Relaxed point defects in HfGaPtLi (F-43m)

Each is one defect in a periodic cell, named by the atoms that it adds and removes. Nearby atoms may have rearranged, and its site needn't be the most stable one. Unless it was free, the lattice is the bulk crystal's, which may come from another functional.

One interstitial Pt atom (Ga13Hf13Li13Pt14, charge -4), loosely relaxed in r2SCAN+rVV10:
53
Lattice="9.3762 -3.1254 0 0 -9.3762 -3.1254 -3.1254 0 -9.3762" pbc="T T T"
Pt -1.609 -7.866 -10.965
Li 4.64 -10.961 -10.904
Li 1.488 -7.799 -10.919
Pt 4.75 -7.722 -10.941
Hf 6.287 -9.333 -9.496
Hf -0.032 -9.409 -9.385
Ga 3.123 -9.34 -9.4
Ga -0.061 -6.313 -9.437
Hf 3.133 -6.286 -9.362
Ga 6.299 -6.221 -9.428
Ga 3.078 -3.218 -9.353
Hf 6.124 -3.092 -9.371
Hf 0.086 -3.109 -9.27
Pt 4.727 -10.811 -8.061
Li -1.743 -7.931 -7.929
Pt 1.52 -7.862 -7.872
Li 4.764 -7.816 -7.913
Pt -1.598 -4.736 -7.881
Li -1.606 -1.485 -7.908
Li 1.439 -4.932 -7.78
Pt 4.714 -4.766 -7.821
Pt 1.584 -1.437 -7.821
Hf -0.204 -6.439 -6.395
Hf 3.061 -3.23 -6.361
Ga -0.09 -9.419 -6.296
Ga 6.191 -9.416 -6.334
Hf 3.184 -9.289 -6.282
Ga 3.084 -6.302 -6.267
Hf 6.339 -6.319 -6.341
Ga 6.214 -3.152 -6.292
Ga -0.013 -3.128 -6.3
Li 4.954 -4.958 -4.972
Pt 1.199 -4.949 -4.96
Li 1.43 -7.86 -4.766
Li 7.847 -7.892 -4.778
Pt 7.699 -10.941 -4.661
Pt 4.777 -7.799 -4.709
Pt 7.757 -4.698 -4.705
Li 1.718 -1.596 -4.669
Li 5.095 -10.594 -4.327
Pt 3.349 -3.81 -3.881
Ga 3.077 -9.344 -3.168
Hf 3.097 -6.296 -3.232
Hf 0.032 -3.147 -3.217
Ga -0.008 -6.277 -3.148
Ga 6.251 -6.246 -3.124
Hf 6.029 -3.117 -3.137
Hf 6.347 -9.238 -3.029
Ga 3.563 -2.272 -2.246
Li 1.748 -4.536 -1.657
Li 7.782 -4.714 -1.648
Pt 4.681 -4.86 -1.458
Pt 1.35 -1.433 -1.531

One interstitial Pt atom (Ga13Hf13Li13Pt14, charge -3, atomic moments summing to 0.8 μB), loosely relaxed in r2SCAN+rVV10:
53
Lattice="9.3762 -3.1254 0 0 -9.3762 -3.1254 -3.1254 0 -9.3762" pbc="T T T"
Pt -1.611 -7.86 -10.969
Li 4.64 -11.026 -10.92
Li 1.482 -7.785 -10.942
Pt 4.771 -7.723 -10.919
Hf 6.264 -9.363 -9.468
Ga -0.06 -6.299 -9.45
Hf -0.028 -9.408 -9.408
Ga 3.134 -9.37 -9.396
Hf 3.132 -6.286 -9.379
Ga 6.302 -6.211 -9.426
Ga 3.086 -3.228 -9.359
Hf 0.06 -3.107 -9.324
Pt 4.714 -10.882 -8.015
Li -1.732 -7.951 -7.944
Pt 1.519 -7.859 -7.899
Li 4.768 -7.802 -7.922
Pt -1.616 -4.716 -7.889
Li -1.595 -1.523 -7.889
Li 1.449 -4.89 -7.81
Pt 4.694 -4.739 -7.826
Pt 1.589 -1.474 -7.826
Hf -0.21 -6.443 -6.425
Ga -0.075 -9.423 -6.305
Ga 6.192 -9.41 -6.323
Hf 3.167 -9.262 -6.294
Ga 3.09 -6.307 -6.294
Hf 6.296 -6.293 -6.317
Hf 3.04 -3.224 -6.322
Ga 6.212 -3.172 -6.301
Ga -0.026 -3.136 -6.325
Pt 1.22 -4.97 -5.001
Li 4.853 -4.862 -4.869
Li 7.844 -7.889 -4.815
Li 1.424 -7.839 -4.781
Pt 7.725 -10.959 -4.658
Pt 4.767 -7.791 -4.688
Pt 7.764 -4.694 -4.717
Li 1.669 -1.562 -4.673
Li 5.172 -10.565 -4.246
Pt 3.143 -3.723 -3.73
Ga 3.089 -9.349 -3.173
Ga -0.014 -6.292 -3.159
Hf 3.062 -6.294 -3.229
Hf 0.031 -3.174 -3.234
Ga 6.266 -6.249 -3.138
Hf 6.109 -3.122 -3.118
Hf 6.378 -9.219 -3.004
Ga 3.756 -2.172 -2.244
Li 7.808 -4.74 -1.639
Li 1.653 -4.615 -1.612
Pt 1.407 -1.48 -1.589
Pt 4.698 -4.859 -1.507
Hf 9.298 -3.124 -0.023

One interstitial Pt atom (Ga13Hf13Li13Pt14, charge -5, atomic moments summing to 0.8 μB), loosely relaxed in r2SCAN+rVV10:
53
Lattice="9.3762 -3.1254 0 0 -9.3762 -3.1254 -3.1254 0 -9.3762" pbc="T T T"
Hf 6.078 -12.435 -12.475
Pt -1.602 -7.862 -10.972
Pt 4.766 -7.713 -10.967
Li 4.618 -10.934 -10.891
Li 1.467 -7.798 -10.924
Hf 6.308 -9.318 -9.518
Hf -0.038 -9.423 -9.394
Ga 3.139 -9.319 -9.405
Ga -0.058 -6.322 -9.425
Hf 3.142 -6.298 -9.377
Ga 6.313 -6.225 -9.43
Ga 3.065 -3.244 -9.36
Hf 0.093 -3.105 -9.201
Pt 4.753 -10.804 -8.103
Li -1.748 -7.952 -7.919
Pt 1.515 -7.874 -7.889
Li 4.788 -7.804 -7.926
Pt -1.606 -4.761 -7.865
Li -1.645 -1.445 -7.941
Li 1.466 -4.965 -7.778
Pt 4.713 -4.788 -7.821
Pt 1.594 -1.423 -7.808
Hf -0.2 -6.449 -6.388
Hf 3.063 -3.225 -6.364
Ga -0.079 -9.405 -6.303
Ga 6.193 -9.423 -6.332
Hf 3.231 -9.329 -6.295
Ga 3.089 -6.331 -6.279
Hf 6.352 -6.313 -6.343
Ga 6.209 -3.159 -6.293
Ga -0.021 -3.13 -6.27
Pt 1.218 -4.973 -4.975
Li 4.956 -4.979 -4.975
Li 1.448 -7.891 -4.774
Li 7.855 -7.891 -4.76
Pt 7.68 -10.923 -4.662
Pt 4.789 -7.798 -4.713
Pt 7.753 -4.689 -4.681
Li 1.75 -1.59 -4.683
Li 5.065 -10.618 -4.335
Pt 3.375 -3.785 -3.88
Hf 3.097 -6.292 -3.251
Ga 3.071 -9.345 -3.18
Ga -0.001 -6.271 -3.157
Hf 0.071 -3.131 -3.214
Ga 6.25 -6.24 -3.123
Hf 5.975 -3.106 -3.137
Hf 6.336 -9.238 -3.032
Ga 3.437 -2.288 -2.171
Li 7.79 -4.698 -1.676
Li 1.816 -4.524 -1.657
Pt 4.676 -4.885 -1.46
Pt 1.28 -1.363 -1.48

One interstitial Ga atom (Ga14Hf13Li13Pt13, charge +1), loosely relaxed in r2SCAN+rVV10:
53
Lattice="9.3762 -3.1254 0 0 -9.3762 -3.1254 -3.1254 0 -9.3762" pbc="T T T"
Hf 6.136 -12.413 -12.428
Li 4.617 -10.855 -10.928
Pt -1.575 -7.791 -10.946
Li 1.567 -7.85 -10.949
Pt 4.656 -7.823 -10.935
Hf -0.018 -9.372 -9.408
Ga 3.085 -9.377 -9.377
Hf 6.215 -9.402 -9.371
Ga 0.016 -6.276 -9.438
Ga 6.217 -6.282 -9.398
Hf 3.087 -6.237 -9.414
Ga 3.107 -3.12 -9.396
Hf -0.034 -3.081 -9.33
Li -1.506 -7.769 -7.87
Li 4.609 -7.828 -7.862
Pt -1.496 -4.776 -7.896
Li 1.518 -4.733 -7.881
Li -1.615 -1.465 -7.871
Pt 4.597 -10.862 -7.775
Pt 1.531 -7.806 -7.844
Pt 4.686 -4.754 -7.836
Pt 1.547 -1.538 -7.838
Hf 6.401 -6.41 -6.44
Ga -0.037 -9.357 -6.289
Ga 6.241 -9.411 -6.281
Ga 3.077 -6.26 -6.273
Hf 3.12 -3.151 -6.343
Ga 0.019 -3.128 -6.274
Ga 6.232 -3.093 -6.262
Hf 3.071 -9.289 -6.233
Hf 0.018 -6.237 -6.24
Li 5.146 -5.177 -5.205
Pt 4.729 -7.81 -4.753
Pt 7.803 -4.719 -4.777
Li 1.542 -1.563 -4.764
Li 4.727 -10.942 -4.728
Pt 7.801 -10.887 -4.703
Li 7.815 -7.849 -4.678
Li 1.463 -7.848 -4.649
Pt 1.478 -4.615 -4.624
Ga 4.023 -3.995 -4.033
Hf 6.234 -9.357 -3.151
Hf 3.146 -6.306 -3.17
Hf 6.328 -3.123 -3.178
Ga 3.122 -9.346 -3.139
Ga 6.237 -6.25 -3.117
Ga -0.017 -6.231 -3.103
Hf -0.114 -3.086 -3.102
Ga 2.71 -2.781 -2.789
Li 1.55 -4.772 -1.555
Li 7.821 -4.658 -1.501
Pt 4.629 -4.606 -1.521
Pt 1.387 -1.395 -1.43

One interstitial Ga atom (Ga14Hf13Li13Pt13, charge -1), loosely relaxed in r2SCAN+rVV10:
53
Lattice="9.3762 -3.1254 0 0 -9.3762 -3.1254 -3.1254 0 -9.3762" pbc="T T T"
Li 4.698 -10.796 -10.973
Pt 1.518 -10.744 -10.971
Pt -1.577 -7.757 -10.984
Pt 4.73 -7.786 -10.988
Li 1.499 -7.783 -10.948
Hf -0.039 -9.364 -9.365
Hf 6.241 -9.372 -9.399
Ga 3.11 -9.338 -9.402
Ga -0.044 -6.334 -9.38
Ga 6.287 -6.279 -9.413
Ga 3.116 -3.131 -9.436
Hf 3.165 -6.311 -9.35
Hf 0.014 -3.085 -9.164
Pt 4.649 -10.788 -7.878
Pt 4.797 -4.785 -7.882
Li -1.635 -1.406 -7.899
Li -1.681 -7.907 -7.805
Pt 1.538 -7.851 -7.812
Li 4.687 -7.865 -7.82
Li 1.418 -4.967 -7.847
Pt -1.567 -4.787 -7.845
Hf 3.076 -3.183 -6.685
Hf 6.367 -6.344 -6.398
Ga -0.049 -9.413 -6.274
Ga 6.201 -9.409 -6.271
Hf -0.104 -6.355 -6.282
Ga 3.103 -6.265 -6.294
Ga -0.007 -3.098 -6.27
Ga 6.21 -3.091 -6.288
Hf 3.094 -9.346 -6.241
Li 5.077 -5.085 -5.035
Pt 1.345 -4.754 -4.851
Li 1.767 -1.701 -4.777
Pt 7.707 -10.941 -4.725
Li 1.555 -7.772 -4.674
Pt 4.696 -7.772 -4.737
Li 7.831 -7.805 -4.706
Pt 7.765 -4.71 -4.715
Li 4.773 -10.799 -4.564
Ga 3.591 -3.702 -4.359
Ga -0.002 -6.228 -3.173
Hf 3.197 -6.099 -3.193
Hf 6.066 -3.221 -3.158
Hf 0.034 -3.104 -3.162
Hf 9.28 -12.411 -3.117
Ga 3.083 -9.278 -3.144
Hf 6.25 -9.297 -3.138
Ga 6.245 -6.249 -3.098
Ga 3.13 -2.941 -2.361
Li 7.827 -4.707 -1.569
Li 1.581 -4.733 -1.459
Pt 1.438 -1.419 -1.467
Pt 4.72 -4.774 -1.302

One interstitial Ga atom (Ga14Hf13Li13Pt13, charge -3), loosely relaxed in r2SCAN+rVV10:
53
Lattice="9.3762 -3.1254 0 0 -9.3762 -3.1254 -3.1254 0 -9.3762" pbc="T T T"
Pt 4.794 -7.743 -11.075
Li 4.713 -10.767 -11.011
Pt 1.533 -10.726 -10.959
Li 1.461 -7.752 -10.981
Pt -1.545 -7.725 -11.031
Ga 3.147 -9.298 -9.48
Hf 6.311 -9.308 -9.496
Hf -0.077 -9.341 -9.399
Ga 6.27 -6.28 -9.382
Ga 3.11 -3.199 -9.412
Ga -0.029 -6.353 -9.333
Hf 3.224 -6.395 -9.343
Hf 0.043 -3.164 -9.038
Pt 4.736 -10.822 -8.235
Pt 4.755 -4.778 -7.858
Li -1.672 -1.447 -7.902
Li 7.604 -11.08 -7.794
Pt 1.576 -7.964 -7.799
Li 4.701 -7.968 -7.762
Li 1.559 -5.051 -7.791
Pt -1.623 -4.801 -7.765
Hf 3.091 -3.122 -6.623
Ga 6.259 -3.102 -6.356
Ga 6.156 -9.48 -6.284
Hf -0.118 -6.445 -6.319
Ga 3.117 -6.378 -6.306
Hf 6.292 -6.313 -6.308
Hf 3.186 -9.647 -6.24
Ga -0.042 -9.438 -6.248
Ga -0.043 -3.11 -6.221
Li 4.825 -4.806 -5.108
Pt 1.381 -4.852 -4.982
Li 1.628 -1.49 -4.964
Pt 7.668 -10.957 -4.708
Li 1.675 -7.854 -4.736
Pt 4.679 -7.821 -4.734
Li 7.89 -7.816 -4.724
Pt 7.755 -4.687 -4.688
Li 4.867 -10.732 -4.337
Ga 3.23 -3.38 -4.177
Ga 0.045 -6.235 -3.227
Ga 6.216 -6.211 -3.157
Hf 3.211 -6.034 -3.226
Hf 0.179 -3.072 -3.205
Hf 9.264 -12.4 -3.116
Ga 3.064 -9.303 -3.143
Hf 6.285 -9.247 -3.123
Hf 5.872 -3.149 -3.132
Ga 3.355 -2.827 -2.072
Li 7.796 -4.718 -1.647
Li 1.663 -4.633 -1.475
Pt 1.371 -1.437 -1.355
Pt 4.746 -4.905 -1.258

One interstitial Ga atom (Ga14Hf13Li13Pt13, charge -2, atomic moments summing to 0.7 μB), loosely relaxed in r2SCAN+rVV10:
53
Lattice="9.3762 -3.1254 0 0 -9.3762 -3.1254 -3.1254 0 -9.3762" pbc="T T T"
Li 4.731 -10.819 -10.994
Pt 1.55 -10.742 -10.951
Pt -1.549 -7.758 -11.037
Li 1.474 -7.788 -10.983
Pt 4.783 -7.749 -11.044
Ga 3.153 -9.32 -9.461
Hf 6.324 -9.311 -9.499
Hf -0.08 -9.345 -9.41
Hf 3.19 -6.376 -9.37
Ga -0.028 -6.339 -9.355
Ga 6.271 -6.286 -9.379
Ga 3.09 -3.203 -9.417
Hf 0.033 -3.156 -9.027
Pt 4.757 -10.867 -8.224
Pt 4.729 -4.779 -7.87
Li -1.687 -1.47 -7.888
Li 7.637 -11.046 -7.827
Pt 1.569 -7.948 -7.81
Li 4.707 -7.95 -7.805
Li 1.563 -5.023 -7.798
Pt -1.621 -4.798 -7.756
Hf 3.09 -3.131 -6.6
Ga 6.254 -3.135 -6.36
Hf 3.194 -9.626 -6.253
Ga 6.172 -9.466 -6.292
Ga -0.05 -9.433 -6.259
Hf -0.094 -6.427 -6.314
Ga 3.124 -6.382 -6.31
Hf 6.267 -6.307 -6.299
Ga -0.041 -3.127 -6.22
Li 4.766 -4.772 -5.016
Li 1.561 -1.464 -4.953
Pt 1.416 -4.857 -4.927
Li 1.642 -7.894 -4.761
Pt 7.69 -10.957 -4.701
Pt 4.676 -7.837 -4.72
Li 7.867 -7.841 -4.743
Pt 7.746 -4.681 -4.697
Li 4.948 -10.652 -4.338
Ga 3.106 -3.259 -4.091
Ga 0.035 -6.252 -3.216
Hf 3.161 -6.151 -3.212
Ga 6.218 -6.225 -3.164
Hf 0.099 -3.077 -3.205
Hf 9.276 -12.436 -3.136
Ga 3.064 -9.347 -3.147
Hf 6.312 -9.251 -3.094
Hf 5.958 -3.097 -3.128
Ga 3.509 -2.733 -2.019
Li 7.772 -4.713 -1.637
Li 1.71 -4.561 -1.546
Pt 4.724 -4.913 -1.373
Pt 1.376 -1.486 -1.406

One interstitial Ga atom (Ga14Hf13Li13Pt13, charge -4, atomic moments summing to 0.7 μB), loosely relaxed in r2SCAN+rVV10:
53
Lattice="9.3762 -3.1254 0 0 -9.3762 -3.1254 -3.1254 0 -9.3762" pbc="T T T"
Li 4.706 -10.77 -11.005
Pt 1.558 -10.686 -10.97
Pt -1.542 -7.707 -11.024
Li 1.46 -7.734 -11.011
Li -1.479 -4.651 -10.734
Ga 3.196 -9.288 -9.499
Hf 6.311 -9.3 -9.496
Hf -0.091 -9.332 -9.416
Ga 6.266 -6.283 -9.363
Ga 3.125 -3.21 -9.419
Ga -0.017 -6.361 -9.324
Hf 3.259 -6.414 -9.347
Hf 0.064 -3.164 -8.987
Pt 4.779 -10.842 -8.234
Pt 4.753 -4.765 -7.852
Li -1.687 -1.464 -7.892
Li 7.583 -11.107 -7.785
Pt 1.589 -7.989 -7.817
Li 1.585 -5.093 -7.809
Pt -1.647 -4.796 -7.754
Li 4.694 -7.998 -7.727
Hf 3.052 -3.124 -6.643
Ga 6.268 -3.115 -6.357
Ga 6.142 -9.487 -6.271
Hf -0.135 -6.475 -6.347
Ga 3.142 -6.408 -6.327
Hf 6.274 -6.3 -6.28
Hf 3.152 -9.724 -6.241
Ga -0.014 -9.458 -6.238
Ga -0.023 -3.11 -6.201
Pt 1.408 -4.929 -5.078
Li 4.724 -4.719 -5.095
Li 1.621 -1.379 -5.063
Pt 7.658 -10.981 -4.725
Li 1.698 -7.853 -4.747
Pt 4.658 -7.824 -4.736
Li 7.933 -7.774 -4.704
Pt 7.755 -4.675 -4.683
Li 4.812 -10.77 -4.33
Ga 3.039 -3.196 -4.19
Hf 6.299 -9.245 -3.154
Ga 0.074 -6.215 -3.243
Ga 6.208 -6.216 -3.173
Hf 3.158 -5.966 -3.212
Hf 0.322 -3.059 -3.212
Hf 9.263 -12.38 -3.101
Ga 3.075 -9.279 -3.131
Hf 5.858 -3.147 -3.121
Ga 3.312 -2.96 -2.051
Pt 7.946 -7.741 -1.724
Li 7.822 -4.74 -1.684
Pt 4.786 -4.93 -1.256
Pt 1.4 -1.43 -1.26

Li in place of one Pt atom (Ga13Hf13Li14Pt12, charge -1, atomic moments summing to 1.4 μB), relaxed in r2SCAN+rVV10:
52
Lattice="9.3762 -3.1254 0 0 -9.3762 -3.1254 -3.1254 0 -9.3762" pbc="T T T"
Hf -3.075 -9.332 -12.464
Li 4.639 -10.938 -10.954
Li -1.56 -7.807 -10.946
Li 1.623 -7.823 -10.949
Pt 4.684 -7.802 -10.944
Ga 3.132 -9.382 -9.377
Hf 6.304 -9.413 -9.424
Hf -0.041 -9.323 -9.422
Ga -0.059 -6.312 -9.438
Ga 6.251 -6.256 -9.377
Hf 3.131 -6.246 -9.381
Hf 0.01 -3.124 -9.38
Ga 3.128 -3.134 -9.38
Pt 4.687 -10.929 -7.81
Li -1.566 -7.819 -7.767
Pt 1.577 -7.81 -7.812
Li 4.708 -7.843 -7.838
Pt -1.56 -4.677 -7.803
Li 1.551 -4.718 -7.836
Pt 4.681 -4.694 -7.818
Li -1.552 -1.622 -7.819
Pt 1.569 -1.564 -7.818
Ga 0.006 -9.385 -6.254
Ga 6.254 -9.378 -6.253
Ga 3.137 -6.258 -6.254
Hf 0.005 -6.247 -6.254
Ga 0.008 -3.132 -6.253
Hf 3.131 -3.126 -6.259
Ga 6.307 -3.074 -6.311
Hf 3.132 -9.378 -6.248
Hf 6.253 -6.246 -6.249
Li 1.573 -7.821 -4.751
Li 4.676 -10.935 -4.682
Pt 7.807 -10.939 -4.699
Pt 4.696 -7.808 -4.698
Li 7.832 -7.844 -4.688
Pt 1.566 -4.675 -4.702
Li 4.686 -4.696 -4.694
Pt 7.82 -4.687 -4.686
Li 1.549 -1.552 -4.72
Hf 6.253 -9.371 -3.138
Ga 3.07 -9.323 -3.073
Ga 0.062 -6.312 -3.074
Hf 3.09 -6.281 -3.085
Ga 6.261 -6.252 -3.128
Hf 0.001 -3.127 -3.137
Ga 3.132 -3.127 -3.135
Hf 6.249 -3.124 -3.132
Pt 4.7 -4.673 -1.57
Li 7.834 -4.678 -1.556
Li 1.564 -4.635 -1.574
Pt 1.564 -1.572 -1.575

Li in place of one Pt atom (Ga13Hf13Li14Pt12, charge -3), loosely relaxed in r2SCAN+rVV10:
52
Lattice="9.3762 -3.1254 0 0 -9.3762 -3.1254 -3.1254 0 -9.3762" pbc="T T T"
Hf -3.047 -9.302 -12.424
Li 4.626 -10.921 -10.962
Li 1.635 -7.814 -10.958
Pt 4.682 -7.794 -10.951
Li -1.559 -7.807 -10.949
Hf 6.344 -9.446 -9.46
Hf -0.074 -9.278 -9.459
Ga -0.083 -6.332 -9.461
Ga 3.131 -9.382 -9.382
Ga 6.243 -6.258 -9.367
Hf 3.128 -6.246 -9.38
Hf 0.008 -3.127 -9.379
Ga 3.128 -3.141 -9.382
Li 4.724 -7.873 -7.851
Pt 4.676 -10.925 -7.795
Li -1.568 -7.816 -7.755
Pt 1.59 -7.806 -7.809
Pt -1.555 -4.676 -7.786
Li 1.546 -4.734 -7.831
Pt 4.664 -4.705 -7.804
Li -1.544 -1.63 -7.815
Pt 1.569 -1.576 -7.831
Ga 0.007 -9.387 -6.255
Ga 6.255 -9.376 -6.252
Hf 0.007 -6.254 -6.252
Ga 0.014 -3.128 -6.255
Hf 3.141 -3.119 -6.26
Ga 6.326 -3.051 -6.333
Hf 3.125 -9.376 -6.232
Ga 3.141 -6.265 -6.249
Hf 6.254 -6.239 -6.246
Li 1.57 -7.824 -4.755
Li 4.674 -10.931 -4.671
Pt 7.79 -10.939 -4.706
Li 7.845 -7.855 -4.688
Pt 4.702 -7.816 -4.701
Pt 1.562 -4.667 -4.715
Li 4.666 -4.706 -4.685
Pt 7.822 -4.695 -4.681
Li 1.533 -1.525 -4.741
Hf 6.251 -9.371 -3.137
Ga 3.055 -9.301 -3.052
Ga 0.086 -6.332 -3.058
Ga 6.268 -6.249 -3.132
Hf 0.005 -3.137 -3.141
Ga 3.128 -3.123 -3.14
Hf 6.249 -3.124 -3.142
Hf 3.052 -6.311 -3.048
Pt 4.71 -4.659 -1.576
Li 1.557 -4.618 -1.569
Pt 1.561 -1.584 -1.579
Li 7.859 -4.667 -1.547

Li in place of one Pt atom (Ga13Hf13Li14Pt12, charge -2, atomic moments summing to 0.7 μB), loosely relaxed in r2SCAN+rVV10:
52
Lattice="9.3762 -3.1254 0 0 -9.3762 -3.1254 -3.1254 0 -9.3762" pbc="T T T"
Hf -3.055 -9.318 -12.451
Li 4.634 -10.931 -10.959
Li -1.561 -7.807 -10.948
Li 1.626 -7.815 -10.949
Pt 4.683 -7.794 -10.95
Ga 3.132 -9.384 -9.383
Hf 6.329 -9.433 -9.436
Hf -0.067 -9.297 -9.432
Ga -0.078 -6.326 -9.441
Ga 6.246 -6.259 -9.37
Hf 3.127 -6.247 -9.379
Hf 0.01 -3.125 -9.379
Ga 3.124 -3.138 -9.38
Li 4.72 -7.861 -7.851
Pt 4.685 -10.925 -7.802
Li -1.571 -7.819 -7.754
Pt 1.584 -7.808 -7.808
Pt -1.557 -4.681 -7.795
Li 1.55 -4.727 -7.834
Pt 4.669 -4.701 -7.807
Li -1.545 -1.628 -7.819
Pt 1.567 -1.571 -7.823
Ga 0.006 -9.387 -6.252
Ga 6.253 -9.377 -6.252
Ga 3.142 -6.262 -6.252
Hf 0.008 -6.25 -6.254
Ga 0.013 -3.13 -6.255
Hf 3.139 -3.121 -6.259
Ga 6.321 -3.061 -6.317
Hf 3.129 -9.376 -6.246
Hf 6.255 -6.237 -6.248
Li 1.571 -7.822 -4.759
Li 4.673 -10.931 -4.677
Pt 7.802 -10.938 -4.704
Li 7.835 -7.853 -4.69
Pt 4.701 -7.811 -4.705
Pt 1.566 -4.675 -4.707
Li 4.676 -4.703 -4.686
Pt 7.824 -4.683 -4.685
Li 1.538 -1.537 -4.736
Hf 6.251 -9.37 -3.133
Ga 3.057 -9.313 -3.069
Ga 0.081 -6.323 -3.07
Hf 3.064 -6.299 -3.076
Ga 6.266 -6.251 -3.13
Hf 0.001 -3.131 -3.139
Ga 3.13 -3.125 -3.14
Hf 6.249 -3.126 -3.131
Pt 4.706 -4.664 -1.575
Li 1.563 -4.625 -1.571
Pt 1.564 -1.574 -1.577
Li 7.845 -4.671 -1.543

Li in place of one Ga atom (Ga12Hf13Li14Pt13, charge +4), relaxed in r2SCAN+rVV10:
52
Lattice="9.3762 -3.1254 0 0 -9.3762 -3.1254 -3.1254 0 -9.3762" pbc="T T T"
Li 1.566 -7.83 -10.984
Li 4.652 -10.956 -10.946
Pt -1.533 -7.812 -10.918
Pt 4.695 -7.804 -10.926
Hf 0.02 -9.437 -9.372
Ga 3.106 -9.366 -9.404
Hf 6.203 -9.394 -9.39
Li -0.007 -6.245 -9.401
Hf 3.174 -6.241 -9.381
Ga 6.269 -6.24 -9.41
Ga 3.116 -3.15 -9.363
Hf -0.008 -3.075 -9.395
Pt 4.67 -10.932 -7.805
Li -1.562 -7.863 -7.811
Pt 1.566 -7.807 -7.803
Li 4.688 -7.824 -7.829
Pt -1.536 -4.715 -7.831
Li 1.569 -4.664 -7.792
Pt 4.73 -4.698 -7.818
Li -1.572 -1.562 -7.816
Pt 1.566 -1.574 -7.824
Ga -0.028 -9.396 -6.261
Hf 3.116 -9.354 -6.265
Ga 6.26 -9.416 -6.261
Hf 6.286 -6.288 -6.285
Ga 3.112 -6.228 -6.256
Ga 0.026 -3.15 -6.258
Hf 0 -6.251 -6.195
Hf 3.138 -3.131 -6.25
Ga 6.248 -3.125 -6.234
Li 4.704 -10.935 -4.704
Pt 7.821 -10.94 -4.673
Li 1.554 -7.834 -4.714
Pt 4.7 -7.798 -4.713
Li 7.819 -7.812 -4.675
Pt 1.563 -4.685 -4.682
Li 4.697 -4.724 -4.735
Pt 7.795 -4.683 -4.697
Li 1.588 -1.604 -4.686
Hf 3.121 -6.252 -3.177
Ga 3.157 -9.372 -3.135
Hf 6.258 -9.372 -3.132
Hf 0.025 -9.339 -3.11
Ga 6.252 -6.268 -3.129
Ga -0.014 -6.24 -3.111
Hf -0.008 -3.113 -3.134
Ga 3.106 -3.123 -3.128
Hf 6.227 -3.147 -3.114
Li 1.535 -4.673 -1.605
Pt 4.681 -4.7 -1.561
Li 7.833 -4.683 -1.561
Pt 1.573 -1.523 -1.568

Li in place of one Ga atom (Ga12Hf13Li14Pt13, charge +3, atomic moments summing to 0.6 μB), relaxed in r2SCAN+rVV10:
52
Lattice="9.3762 -3.1254 0 0 -9.3762 -3.1254 -3.1254 0 -9.3762" pbc="T T T"
Li 1.553 -7.844 -10.969
Li 4.662 -10.951 -10.943
Pt -1.535 -7.828 -10.919
Pt 4.696 -7.806 -10.921
Hf 0.014 -9.444 -9.372
Ga 3.115 -9.376 -9.395
Hf 6.232 -9.392 -9.387
Li -0.002 -6.248 -9.399
Hf 3.147 -6.248 -9.385
Ga 6.264 -6.24 -9.406
Hf -0.005 -3.062 -9.392
Ga 3.121 -3.141 -9.367
Li 4.687 -7.827 -7.852
Pt 4.676 -10.932 -7.813
Li -1.55 -7.861 -7.818
Pt 1.563 -7.822 -7.801
Pt -1.537 -4.688 -7.825
Li 1.564 -4.654 -7.807
Pt 4.712 -4.699 -7.824
Li -1.584 -1.561 -7.815
Pt 1.577 -1.57 -7.821
Ga -0.027 -9.394 -6.266
Hf 3.131 -9.354 -6.266
Ga 6.269 -9.407 -6.268
Hf 6.265 -6.277 -6.284
Ga 3.109 -6.236 -6.26
Ga 0.021 -3.148 -6.259
Hf -0.002 -6.245 -6.213
Hf 3.138 -3.13 -6.248
Ga 6.243 -3.128 -6.234
Li 4.712 -10.933 -4.71
Pt 7.821 -10.933 -4.679
Li 1.556 -7.835 -4.715
Pt 4.702 -7.801 -4.705
Li 7.815 -7.811 -4.685
Pt 1.565 -4.686 -4.677
Li 4.689 -4.716 -4.725
Pt 7.789 -4.694 -4.69
Li 1.594 -1.605 -4.681
Hf 3.121 -6.256 -3.159
Ga 3.149 -9.375 -3.134
Hf 6.261 -9.372 -3.129
Hf 0.015 -9.35 -3.118
Ga 6.25 -6.268 -3.125
Ga -0.006 -6.244 -3.11
Hf -0.008 -3.121 -3.131
Ga 3.116 -3.123 -3.125
Hf 6.236 -3.141 -3.118
Li 1.553 -4.672 -1.593
Pt 4.68 -4.683 -1.559
Li 7.825 -4.691 -1.557
Pt 1.567 -1.523 -1.577

Hf in place of one Li atom (Ga13Hf14Li12Pt13, charge +1, atomic moments summing to 1.7 μB), loosely relaxed in r2SCAN+rVV10:
52
Lattice="9.3762 -3.1254 0 0 -9.3762 -3.1254 -3.1254 0 -9.3762" pbc="T T T"
Li 4.702 -10.912 -10.965
Pt 4.715 -7.848 -10.98
Pt -1.58 -7.815 -10.936
Li 1.54 -7.824 -10.947
Hf -0.005 -9.378 -9.371
Ga 3.115 -9.379 -9.378
Hf 6.243 -9.37 -9.374
Ga -0.055 -6.282 -9.406
Hf 3.184 -6.298 -9.429
Ga 6.228 -6.25 -9.382
Hf -0.104 -3.073 -9.437
Ga 3.138 -3.106 -9.398
Hf 6.237 -3.122 -9.373
Pt 4.697 -10.901 -7.785
Li -1.606 -7.851 -7.838
Pt 1.546 -7.808 -7.824
Li 4.708 -7.848 -7.805
Pt -1.592 -4.665 -7.822
Hf 1.549 -4.696 -7.798
Pt 4.698 -4.679 -7.802
Pt 1.541 -1.574 -7.806
Li -1.609 -1.549 -7.797
Ga -0.022 -9.367 -6.261
Hf 3.104 -9.362 -6.262
Ga 6.246 -9.376 -6.238
Hf -0.088 -6.304 -6.205
Ga 3.16 -6.296 -6.213
Hf 6.24 -6.251 -6.247
Ga -0.063 -3.094 -6.204
Hf 3.199 -3.07 -6.192
Ga 6.24 -3.127 -6.241
Li 4.66 -10.927 -4.708
Li 1.557 -7.843 -4.677
Pt 4.671 -7.808 -4.677
Li 7.773 -7.816 -4.652
Pt 1.561 -4.676 -4.689
Li 4.705 -4.723 -4.662
Pt 7.788 -4.674 -4.686
Li 1.555 -1.56 -4.686
Pt 7.759 -10.97 -4.645
Ga 3.11 -9.383 -3.114
Hf 6.222 -9.377 -3.12
Ga -0.001 -6.262 -3.144
Ga 6.239 -6.253 -3.109
Hf 3.109 -6.245 -3.121
Hf -0.011 -3.116 -3.139
Ga 3.113 -3.132 -3.122
Hf 6.229 -3.123 -3.116
Li 1.504 -4.715 -1.608
Pt 4.662 -4.678 -1.561
Li 7.83 -4.669 -1.594
Pt 1.528 -1.524 -1.597
